Relaxed point defects in Nb2Hf7N9 (Fm-3m)

Each is one defect in a periodic cell, named by the atoms that it adds and removes. Nearby atoms may have rearranged, and its site needn't be the most stable one. Unless it was free, the lattice is the bulk crystal's, which may come from another functional.

One N vacancy (Hf21N26Nb6), relaxed in PBEsol:
53
Lattice="6.7149 0 -6.7149 -6.7149 -6.7149 0 0 6.7149 -6.7149" pbc="T T T"
Nb 0 0 -11.304
Hf 2.187 2.187 -11.243
N 4.454 2.261 -11.169
N 2.261 4.454 -11.169
Hf 4.528 4.528 -11.243
N 0 0 -8.999
N 2.261 2.261 -8.976
N 4.454 4.454 -8.976
Hf 0 -2.209 -8.924
Hf -2.209 0 -8.924
Hf 2.209 0 -8.924
Hf 0 2.209 -8.924
Hf 4.528 2.187 -8.902
Hf 2.187 4.528 -8.902
Nb 0 -4.589 -6.715
N 0 -2.284 -6.715
Hf -2.209 -2.209 -6.715
Hf 2.209 -2.209 -6.715
Nb -4.589 0 -6.715
N -2.284 0 -6.715
Hf 0 0 -6.715
N 2.284 0 -6.715
Nb 4.589 0 -6.715
Hf -2.209 2.209 -6.715
Hf 2.209 2.209 -6.715
N 0 2.284 -6.715
N 4.455 2.26 -6.715
N 2.26 4.455 -6.715
Nb 0 4.589 -6.715
N -4.454 -4.454 -4.454
Hf -2.187 -4.528 -4.528
N 0 -4.455 -4.455
N -2.261 -2.261 -4.454
Hf -4.528 -2.187 -4.528
Hf 0 -2.209 -4.506
N -4.455 0 -4.455
Hf -2.209 0 -4.506
Hf 2.209 0 -4.506
N 4.455 0 -4.455
Hf 0 2.209 -4.506
N 0 4.455 -4.455
N 0 0 -4.431
N -2.261 -4.454 -2.261
N -4.454 -2.261 -2.261
N 0 -2.26 -2.26
N -2.26 0 -2.26
N 2.26 0 -2.26
N 0 2.26 -2.26
Hf -4.528 -4.528 -2.187
Hf -2.187 -2.187 -2.187
Nb 0 0 -2.126
N -4.455 -4.455 0
N -2.26 -2.26 0
